Relaxed surfaces of Al5Mn4Pb (P4/nmm)

Miller indices refer to the conventional cell with roughly a = 3.9 Å, c = 20.3 Å. A slab's termination, or an adsorbate's site, needn't be the most stable one. Unless it was free, the lattice is the bulk crystal's, which may come from another functional.

A (001) slab (20 Al, 16 Mn and 4 Pb atoms, net moment 0.1 μB), relaxed in r2SCAN:
40
Lattice="3.9239 0 0 0 3.9239 0 0 0 54.5951" pbc="T T F"
Pb 1.962 0 7.203
Al 0 0 9.484
Al 1.962 1.962 9.484
Mn 1.962 0 11.265
Mn 0 1.962 11.273
Al 0 0 13.055
Al 1.962 1.962 13.055
Mn 0 1.962 14.834
Mn 1.962 0 14.862
Al 0 0 16.651
Al 1.962 1.962 16.651
Mn 0 1.962 18.448
Mn 1.962 0 18.453
Al 0 0 20.242
Al 1.962 1.962 20.242
Mn 1.962 0 22.03
Mn 0 1.962 22.024
Al 0 0 23.795
Al 1.962 1.962 23.795
Pb 0 1.962 26.112
Pb 1.962 0 28.484
Al 0 0 30.8
Al 1.962 1.962 30.8
Mn 1.962 0 32.571
Mn 0 1.962 32.566
Al 0 0 34.353
Al 1.962 1.962 34.353
Mn 1.962 0 36.147
Mn 0 1.962 36.142
Al 0 0 37.944
Al 1.962 1.962 37.944
Mn 0 1.962 39.733
Mn 1.962 0 39.761
Al 0 0 41.54
Al 1.962 1.962 41.54
Mn 1.962 0 43.322
Mn 0 1.962 43.33
Al 0 0 45.111
Al 1.962 1.962 45.111
Pb 0 1.962 47.393

A (203) slab (60 Al, 48 Mn and 12 Pb atoms), relaxed in r2SCAN:
120
Lattice="3.9239 0 0 0 43.2674 0 0 0 26.6549" pbc="T T F"
Al 0 14.052 7.215
Al 0 35.686 7.215
Mn 1.962 15.722 7.507
Mn 1.962 37.356 7.507
Al 0 17.433 7.78
Al 0 39.067 7.78
Mn 1.962 19.189 8.075
Mn 1.962 40.822 8.075
Al 0 20.956 8.445
Al 0 42.589 8.445
Mn 1.962 1.097 8.722
Mn 1.962 22.731 8.722
Pb 0 11.37 8.778
Pb 0 33.004 8.778
Al 0 2.842 9.118
Al 1.962 13.633 9.107
Al 0 24.476 9.118
Al 1.962 35.266 9.107
Mn 1.962 4.554 9.471
Mn 0 15.385 9.494
Mn 1.962 26.188 9.471
Mn 0 37.019 9.494
Al 0 6.273 9.839
Al 1.962 17.114 9.767
Al 0 27.907 9.839
Al 1.962 38.748 9.767
Mn 0 18.846 10.059
Mn 0 40.479 10.059
Pb 1.962 8.423 10.16
Pb 1.962 30.057 10.16
Al 1.962 20.587 10.38
Al 1.962 42.221 10.38
Mn 0 0.716 10.722
Mn 0 22.349 10.722
Al 0 13.255 11.039
Al 0 34.888 11.039
Al 1.962 2.439 11.064
Al 1.962 24.073 11.064
Mn 0 4.182 11.43
Mn 1.962 15.002 11.41
Mn 0 25.815 11.43
Mn 1.962 36.636 11.41
Al 0 16.762 11.722
Al 0 38.396 11.722
Al 1.962 5.922 11.761
Al 1.962 27.555 11.761
Mn 1.962 18.482 12.044
Mn 1.962 40.115 12.044
Al 0 20.215 12.342
Al 0 41.848 12.342
Pb 0 10.574 12.503
Pb 0 32.208 12.503
Mn 1.962 0.303 12.679
Mn 1.962 21.937 12.679
Al 0 2.047 13.006
Al 1.962 12.878 12.973
Al 0 23.681 13.006
Al 1.962 34.512 12.973
Mn 0 14.63 13.29
Mn 0 36.264 13.29
Mn 1.962 3.801 13.365
Mn 1.962 25.435 13.365
Al 1.962 16.384 13.649
Al 1.962 38.017 13.649
Al 0 5.553 13.682
Al 0 27.186 13.682
Mn 0 18.128 13.976
Mn 0 39.762 13.976
Pb 1.962 7.857 14.151
Pb 1.962 29.49 14.151
Al 1.962 19.85 14.313
Al 1.962 41.484 14.313
Mn 0 21.583 14.611
Mn 0 43.217 14.611
Al 1.962 1.669 14.933
Al 0 12.509 14.894
Al 1.962 23.303 14.933
Al 0 34.143 14.894
Mn 0 3.429 15.245
Mn 1.962 14.25 15.225
Mn 0 25.062 15.245
Mn 1.962 35.883 15.225
Al 1.962 5.176 15.616
Al 0 15.992 15.591
Al 1.962 26.81 15.616
Al 0 37.626 15.591
Mn 1.962 17.715 15.933
Mn 1.962 39.349 15.933
Al 0 19.478 16.275
Al 0 41.111 16.275
Pb 0 10.008 16.495
Pb 0 31.642 16.495
Mn 1.962 21.219 16.596
Mn 1.962 42.853 16.596
Al 1.962 12.158 16.816
Al 1.962 33.791 16.816
Al 0 1.317 16.888
Al 0 22.95 16.888
Mn 1.962 3.046 17.161
Mn 0 13.877 17.184
Mn 1.962 24.679 17.161
Mn 0 35.51 17.184
Al 0 4.798 17.548
Al 1.962 15.589 17.537
Al 0 26.432 17.548
Al 1.962 37.222 17.537
Pb 1.962 7.061 17.877
Mn 0 17.334 17.933
Pb 1.962 28.694 17.877
Mn 0 38.968 17.933
Al 1.962 19.109 18.21
Al 1.962 40.743 18.21
Mn 0 20.876 18.58
Mn 0 42.51 18.58
Al 1.962 0.998 18.875
Al 1.962 22.632 18.875
Mn 0 2.709 19.148
Mn 0 24.343 19.148
Al 1.962 4.379 19.44
Al 1.962 26.013 19.44

A (101) slab (60 Al, 48 Mn and 12 Pb atoms), relaxed in r2SCAN:
120
Lattice="3.9239 0 0 0 42.7303 0 0 0 25.9239" pbc="T T F"
Al 0 35.54 7.268
Mn 1.962 37.228 7.441
Pb 0 11.618 7.532
Al 0 38.961 7.597
Al 1.962 13.795 7.672
Mn 0 15.539 7.732
Al 1.962 17.276 7.806
Mn 0 19.057 7.846
Mn 1.962 40.736 7.774
Al 1.962 20.84 8.009
Al 0 42.519 8.028
Mn 0 22.636 8.074
Mn 1.962 1.573 8.189
Al 1.962 24.41 8.206
Mn 0 26.147 8.339
Al 0 3.334 8.463
Al 1.962 27.853 8.457
Mn 1.962 5.067 8.699
Al 0 6.805 8.963
Pb 0 32.962 9.028
Pb 1.962 8.964 9.163
Al 1.962 35.253 9.18
Mn 0 37.035 9.442
Al 0 13.682 9.612
Al 1.962 38.777 9.598
Mn 1.962 15.433 9.73
Al 0 17.19 9.798
Mn 0 40.522 9.777
Mn 1.962 18.934 9.881
Al 0 20.725 9.973
Al 1.962 42.278 9.984
Mn 1.962 22.499 10.083
Mn 0 1.324 10.208
Al 0 24.258 10.208
Al 1.962 3.065 10.435
Mn 1.962 26.003 10.353
Al 0 27.793 10.393
Pb 1.962 30.09 10.525
Mn 0 4.823 10.684
Al 1.962 6.571 10.903
Al 0 35.021 11.13
Pb 0 11.202 11.319
Mn 1.962 36.785 11.379
Al 1.962 13.53 11.569
Al 0 38.556 11.574
Mn 0 15.3 11.704
Al 1.962 17.086 11.78
Mn 1.962 40.289 11.784
Mn 0 18.857 11.884
Al 1.962 20.612 11.963
Al 0 42.037 11.968
Mn 0 22.368 12.088
Mn 1.962 1.046 12.19
Al 1.962 24.129 12.184
Mn 0 25.93 12.307
Al 0 2.806 12.399
Al 1.962 27.722 12.377
Mn 1.962 4.571 12.643
Pb 0 32.44 12.734
Al 0 6.336 12.842
Al 1.962 34.775 13.083
Pb 1.962 8.671 13.19
Mn 0 36.54 13.282
Al 0 13.386 13.546
Al 1.962 38.304 13.526
Mn 1.962 15.178 13.616
Al 0 16.979 13.739
Mn 0 40.065 13.735
Mn 1.962 18.739 13.835
Al 0 20.495 13.96
Mn 1.962 22.25 14.039
Al 1.962 41.804 13.957
Mn 0 0.822 14.141
Al 0 24.021 14.143
Mn 1.962 25.807 14.219
Al 1.962 2.555 14.35
Al 0 27.577 14.354
Mn 0 4.326 14.546
Pb 1.962 29.905 14.604
Al 1.962 6.09 14.795
Al 0 34.539 15.021
Mn 1.962 36.288 15.241
Pb 0 11.017 15.399
Al 1.962 13.315 15.53
Al 0 38.046 15.49
Mn 0 15.104 15.57
Al 1.962 16.85 15.715
Mn 1.962 39.786 15.717
Mn 0 18.608 15.84
Al 1.962 20.382 15.95
Al 0 41.563 15.941
Mn 0 22.173 16.041
Mn 1.962 0.589 16.148
Al 1.962 23.917 16.125
Mn 0 25.674 16.193
Al 0 2.334 16.327
Al 1.962 27.425 16.31
Mn 1.962 4.076 16.483
Al 0 5.858 16.744
Pb 0 32.145 16.76
Pb 1.962 8.149 16.897
Al 1.962 34.305 16.961
Mn 0 36.043 17.226
Al 0 13.255 17.466
Al 1.962 37.777 17.462
Mn 1.962 14.961 17.585
Al 0 16.698 17.717
Mn 0 39.538 17.736
Mn 1.962 18.471 17.849
Al 0 20.267 17.914
Al 1.962 41.322 17.897
Mn 1.962 22.05 18.076
Al 0 23.831 18.117
Mn 0 0.375 18.151
Mn 1.962 25.569 18.19
Al 1.962 2.15 18.328
Al 0 27.311 18.251
Pb 1.962 29.489 18.391
Mn 0 3.883 18.484
Al 1.962 5.571 18.657

A (101) slab (60 Al, 48 Mn and 12 Pb atoms, net moment 0.6 μB), relaxed in r2SCAN:
120
Lattice="3.9239 0 0 0 42.7303 0 0 0 27.8775" pbc="T T F"
Pb 0 12.107 7.177
Al 1.962 14.15 7.55
Mn 0 15.778 7.765
Al 1.962 17.47 7.841
Mn 0 19.247 7.919
Al 1.962 21.015 8.126
Mn 0 22.789 8.235
Al 1.962 24.538 8.399
Mn 0 26.264 8.568
Al 1.962 27.961 8.727
Pb 0 32.819 9.251
Al 1.962 35.015 9.38
Mn 0 36.776 9.442
Al 0 13.837 9.528
Al 1.962 38.523 9.552
Mn 0 40.315 9.633
Mn 1.962 15.605 9.734
Al 0 17.355 9.842
Al 1.962 42.105 9.845
Mn 0 1.183 9.962
Mn 1.962 19.083 9.966
Al 0 20.853 10.098
Al 1.962 2.97 10.155
Mn 1.962 22.604 10.249
Mn 0 4.707 10.354
Al 0 24.342 10.408
Al 1.962 6.411 10.537
Mn 1.962 26.073 10.586
Al 0 27.854 10.66
Pb 1.962 30.137 10.851
Pb 0 11.337 11.263
Al 0 34.905 11.309
Mn 1.962 36.65 11.445
Al 1.962 13.638 11.49
Al 0 38.398 11.541
Mn 0 15.403 11.673
Mn 1.962 40.14 11.659
Al 1.962 17.193 11.818
Al 0 41.936 11.799
Mn 1.962 0.985 11.956
Mn 0 18.956 11.974
Al 0 2.744 12.142
Al 1.962 20.694 12.097
Mn 0 22.428 12.261
Mn 1.962 4.486 12.354
Al 1.962 24.176 12.39
Al 0 6.28 12.459
Mn 0 25.966 12.542
Al 1.962 27.746 12.645
Pb 1.962 8.58 12.751
Pb 0 32.384 12.941
Al 1.962 34.721 13.259
Al 0 13.447 13.444
Mn 0 36.485 13.42
Al 1.962 38.259 13.527
Mn 1.962 15.232 13.584
Mn 0 40.019 13.661
Al 0 17.018 13.766
Al 1.962 41.769 13.78
Mn 1.962 18.769 13.923
Mn 0 0.794 13.955
Al 1.962 2.545 14.112
Al 0 20.525 14.098
Mn 1.962 22.275 14.217
Mn 0 4.332 14.294
Al 1.962 6.116 14.434
Al 0 24.035 14.35
Mn 1.962 25.809 14.457
Al 0 27.572 14.619
Pb 1.962 29.91 14.937
Pb 0 10.984 15.127
Al 0 34.548 15.233
Mn 1.962 36.328 15.336
Al 1.962 13.284 15.418
Mn 0 15.078 15.524
Al 0 38.118 15.488
Mn 1.962 39.866 15.616
Al 1.962 16.82 15.736
Al 0 41.6 15.78
Mn 1.962 0.608 15.903
Mn 0 18.578 15.921
Al 0 2.37 16.06
Al 1.962 20.358 16.079
Mn 1.962 4.16 16.204
Mn 0 22.154 16.218
Al 1.962 23.896 16.337
Al 0 5.926 16.387
Mn 0 25.644 16.433
Pb 1.962 8.226 16.614
Al 1.962 27.389 16.568
Pb 0 32.157 17.026
Al 1.962 34.44 17.217
Al 0 13.152 17.34
Mn 0 36.22 17.291
Mn 1.962 14.857 17.524
Al 1.962 37.952 17.469
Mn 0 39.69 17.629
Al 0 16.594 17.722
Al 1.962 41.441 17.78
Mn 0 0.48 17.912
Mn 1.962 18.38 17.916
Al 1.962 2.209 18.035
Al 0 20.189 18.033
Mn 0 3.958 18.144
Mn 1.962 21.979 18.245
Al 1.962 5.726 18.35
Al 0 23.77 18.326
Mn 1.962 25.518 18.436
Al 0 27.278 18.498
Pb 1.962 29.475 18.626
Al 0 34.333 19.151
Mn 1.962 36.03 19.31
Al 0 37.756 19.478
Mn 1.962 39.505 19.643
Al 0 41.278 19.752
Mn 1.962 0.316 19.958
Al 0 2.094 20.036
Mn 1.962 3.785 20.112
Al 0 5.413 20.328
Pb 1.962 7.456 20.7
